Relaxed crystal structures

MgRu (P63/mmc), relaxed in r2SCAN:
{"group": "P6_3/mmc", "cell": {"a": 4.29, "c": 8.637}, "sites": [["Mg", "4f", "1/3", "2/3", 0.5826], ["Ru", "2b", 0, 0, 0.25], ["Ru", "2c", "1/3", "2/3", 0.25]]}

MgRu (I4122), relaxed in r2SCAN:
{"group": "I4_122", "cell": {"a": 8.375, "c": 11.879}, "sites": [["Mg", "8c", 0, 0, 0.2026], ["Mg", "8d", 0.195, 0.195, 0], ["Mg", "8e", 0.2059, 0.7941, 0], ["Ru", "8f", 0.4809, 0.25, 0.125], ["Ru", "16g", 0, 0.6612, 0.8302]]}

MgRu (P63/mmc), relaxed in r2SCAN:
{"group": "P6_3/mmc", "cell": {"a": 5.12, "c": 8.726}, "sites": [["Mg", "4f", "1/3", "2/3", 0.0777], ["Mg", "2a", 0, 0, 0], ["Ru", "6h", 0.83, 0.66, 0.25]]}

MgRu (C2), relaxed in r2SCAN:
{"group": "C2", "cell": {"a": 9.758, "b": 9.65, "c": 6.808, "beta": 91.68}, "sites": [["Mg", "2a", 0, 0, 0], ["Mg", "2b", 0, 0.079, 0.5], ["Mg", "4c", 0.0448, 0.5286, 0.261], ["Mg", "4c", 0.0897, 0.8222, 0.3327], ["Mg", "4c", 0.1912, 0.4301, 0.9301], ["Mg", "4c", 0.227, 0.6145, 0.6053], ["Ru", "4c", 0.0574, 0.2522, 0.1699], ["Ru", "4c", 0.1212, 0.728, 0.9504], ["Ru", "4c", 0.125, 0.3317, 0.5497], ["Ru", "4c", 0.1986, 0.9051, 0.7062], ["Ru", "4c", 0.1998, 0.1501, 0.8038]]}

MgRu (P1), relaxed in r2SCAN:
{"group": "P1", "cell": {"a": 6.801, "b": 6.816, "c": 6.873, "alpha": 90.51, "beta": 89.8, "gamma": 90.03}, "sites": [["Ru", "1a", 0.074, 0.074, 0.074], ["Ru", "1a", 0.4335, 0.92, 0.5793], ["Ru", "1a", 0.9293, 0.5676, 0.4239], ["Ru", "1a", 0.5748, 0.4189, 0.9249], ["Ru", "1a", 0.8235, 0.3138, 0.1739], ["Ru", "1a", 0.677, 0.667, 0.6756], ["Ru", "1a", 0.3258, 0.1755, 0.8265], ["Ru", "1a", 0.1763, 0.8184, 0.3241], ["Ru", "1a", 0.161, 0.1909, 0.4426], ["Ru", "1a", 0.4435, 0.1081, 0.2149], ["Mg", "1a", 0.3669, 0.7934, 0.9617], ["Mg", "1a", 0.895, 0.6923, 0.0347], ["Mg", "1a", 0.6014, 0.2891, 0.5278], ["Mg", "1a", 0.2855, 0.5377, 0.62], ["Mg", "1a", 0.9544, 0.3434, 0.7724], ["Mg", "1a", 0.0413, 0.8976, 0.6927], ["Mg", "1a", 0.5526, 0.6414, 0.2882], ["Mg", "1a", 0.2215, 0.4371, 0.1441], ["Mg", "1a", 0.7977, 0.9681, 0.3691], ["Mg", "1a", 0.6933, 0.0308, 0.8993]]}

MgRu (P21), relaxed in r2SCAN:
{"group": "P2_1", "cell": {"a": 6.816, "b": 6.817, "c": 6.818, "beta": 91.22}, "sites": [["Mg", "2a", 0.0346, 0, 0.0495], ["Mg", "2a", 0.2016, 0.4336, 0.6104], ["Mg", "2a", 0.3011, 0.3675, 0.1553], ["Mg", "2a", 0.3449, 0.1055, 0.8032], ["Mg", "2a", 0.4381, 0.7494, 0.5212], ["Ru", "2a", 0.0702, 0.8105, 0.6747], ["Ru", "2a", 0.0965, 0.6815, 0.2999], ["Ru", "2a", 0.1791, 0.0636, 0.4222], ["Ru", "2a", 0.3202, 0.7135, 0.9228], ["Ru", "2a", 0.4305, 0.9681, 0.1752]]}

MgRu (C2221), relaxed in r2SCAN:
{"group": "C222_1", "cell": {"a": 9.656, "b": 9.672, "c": 6.822}, "sites": [["Mg", "4b", 0, 0.0426, 0.25], ["Mg", "8c", 0.082, 0.2186, 0.9236], ["Mg", "8c", 0.1922, 0.4186, 0.675], ["Ru", "4a", 0.545, 0, 0], ["Ru", "8c", 0.1279, 0.301, 0.3098], ["Ru", "8c", 0.2007, 0.1271, 0.5523]]}

MgRu (C2), relaxed in r2SCAN:
{"group": "C2", "cell": {"a": 9.576, "b": 9.636, "c": 6.882, "beta": 90.44}, "sites": [["Mg", "2a", 0, 0, 0], ["Mg", "2b", 0, 0.0914, 0.5], ["Mg", "4c", 0.0392, 0.5591, 0.2792], ["Mg", "4c", 0.09, 0.8374, 0.3418], ["Mg", "4c", 0.0907, 0.2513, 0.1754], ["Mg", "4c", 0.2076, 0.4693, 0.9119], ["Ru", "4c", 0.1223, 0.3513, 0.5484], ["Ru", "4c", 0.1261, 0.7444, 0.9533], ["Ru", "4c", 0.1974, 0.9231, 0.6992], ["Ru", "4c", 0.1997, 0.1724, 0.7987], ["Ru", "4c", 0.2203, 0.6257, 0.5762]]}

MgRu (P21), relaxed in r2SCAN:
{"group": "P2_1", "cell": {"a": 6.794, "b": 6.814, "c": 27.602, "beta": 90.11}, "sites": [["Ru", "2a", 0.7012, 0.4332, 0.0159], ["Ru", "2a", 0.4236, 0.6806, 0.0426], ["Ru", "2a", 0.9481, 0.3027, 0.0768], ["Ru", "2a", 0.1658, 0.5728, 0.1037], ["Ru", "2a", 0.8159, 0.0723, 0.139], ["Ru", "2a", 0.07, 0.8262, 0.1648], ["Ru", "2a", 0.5717, 0.1753, 0.2018], ["Ru", "2a", 0.3203, 0.9254, 0.2262], ["Ru", "2a", 0.673, 0.426, 0.2647], ["Ru", "2a", 0.424, 0.6747, 0.2896], ["Ru", "2a", 0.9246, 0.3235, 0.3287], ["Ru", "2a", 0.1746, 0.5739, 0.3533], ["Ru", "2a", 0.823, 0.0733, 0.3922], ["Ru", "2a", 0.0735, 0.8232, 0.417], ["Ru", "2a", 0.5736, 0.1746, 0.4558], ["Ru", "2a", 0.3237, 0.9247, 0.4805], ["Ru", "2a", 0.0739, 0.623, 0.0059], ["Ru", "2a", 0.2805, 0.2946, 0.0232], ["Ru", "2a", 0.5911, 0.0485, 0.0425], ["Ru", "2a", 0.143, 0.958, 0.0658], ["Mg", "2a", 0.8118, 0.739, 0.078], ["Mg", "2a", 0.5331, 0.3622, 0.1029], ["Mg", "2a", 0.4561, 0.8811, 0.128], ["Mg", "2a", 0.2042, 0.1965, 0.1483], ["Mg", "2a", 0.8659, 0.4607, 0.1684], ["Mg", "2a", 0.3718, 0.5394, 0.1922], ["Mg", "2a", 0.7033, 0.7964, 0.2147], ["Mg", "2a", 0.9557, 0.1294, 0.234], ["Mg", "2a", 0.0396, 0.6231, 0.2567], ["Mg", "2a", 0.294, 0.2933, 0.278], ["Mg", "2a", 0.6246, 0.0426, 0.2982], ["Mg", "2a", 0.1237, 0.9561, 0.3202], ["Mg", "2a", 0.7929, 0.704, 0.3411], ["Mg", "2a", 0.542, 0.3737, 0.3616], ["Mg", "2a", 0.456, 0.8727, 0.3841], ["Mg", "2a", 0.2047, 0.2042, 0.4044], ["Mg", "2a", 0.8734, 0.4564, 0.4252], ["Mg", "2a", 0.3735, 0.5414, 0.4478], ["Mg", "2a", 0.7049, 0.7938, 0.4681], ["Mg", "2a", 0.9574, 0.1253, 0.4886]]}

MgRu (P321), relaxed in r2SCAN:
{"group": "P321", "cell": {"a": 9.655, "c": 11.843}, "sites": [["Ru", "2c", 0, 0, 0.3033], ["Ru", "2d", "1/3", "2/3", 0.9685], ["Ru", "2d", "1/3", "2/3", 0.3777], ["Ru", "6g", 0.7839, 0.068, 0.2705], ["Ru", "6g", 0.4533, 0.4031, 0.5976], ["Ru", "6g", 0.1157, 0.7366, 0.9355], ["Ru", "6g", 0.5437, 0.1587, 0.2146], ["Mg", "6g", 0.8581, 0.8018, 0.8847], ["Mg", "6g", 0.1992, 0.4768, 0.5671], ["Mg", "3e", 0.4189, 0, 0], ["Mg", "6g", 0.0825, 0.3431, 0.3258], ["Mg", "3f", 0.8279, 0, 0.5], ["Mg", "6g", 0.5065, 0.358, 0.8286]]}

MgRh (P4/nmm), no spin, relaxed in r2SCAN:
{"group": "P4/nmm", "origin": 2, "cell": {"a": 2.885, "c": 7.948}, "sites": [["Rh", "2c", 0.25, 0.25, 0.108], ["Mg", "2c", 0.25, 0.25, 0.6704]]}

MgRh (P21), no spin, relaxed in r2SCAN:
{"group": "P2_1", "cell": {"a": 6.783, "b": 6.824, "c": 6.89, "beta": 91.24}, "sites": [["Mg", "2a", 0.0418, 0, 0.0595], ["Mg", "2a", 0.1825, 0.4377, 0.6007], ["Mg", "2a", 0.2978, 0.3569, 0.1577], ["Mg", "2a", 0.349, 0.1028, 0.8032], ["Mg", "2a", 0.4323, 0.7559, 0.5225], ["Rh", "2a", 0.072, 0.8189, 0.6929], ["Rh", "2a", 0.1073, 0.6839, 0.2937], ["Rh", "2a", 0.1965, 0.0794, 0.4403], ["Rh", "2a", 0.3188, 0.7008, 0.9338], ["Rh", "2a", 0.4406, 0.9536, 0.1777]]}

MgRu (P41), relaxed in r2SCAN:
{"group": "P4_1", "cell": {"a": 9.634, "c": 6.844}, "sites": [["Mg", "4a", 0.0179, 0.1771, 0], ["Mg", "4a", 0.0536, 0.3426, 0.329], ["Mg", "4a", 0.2123, 0.266, 0.6597], ["Mg", "4a", 0.238, 0.7045, 0.8761], ["Mg", "4a", 0.3233, 0.5236, 0.2614], ["Ru", "4a", 0.0501, 0.8709, 0.1069], ["Ru", "4a", 0.0541, 0.6253, 0.2041], ["Ru", "4a", 0.1276, 0.4531, 0.9552], ["Ru", "4a", 0.1443, 0.5492, 0.5744], ["Ru", "4a", 0.3792, 0.4468, 0.8639]]}
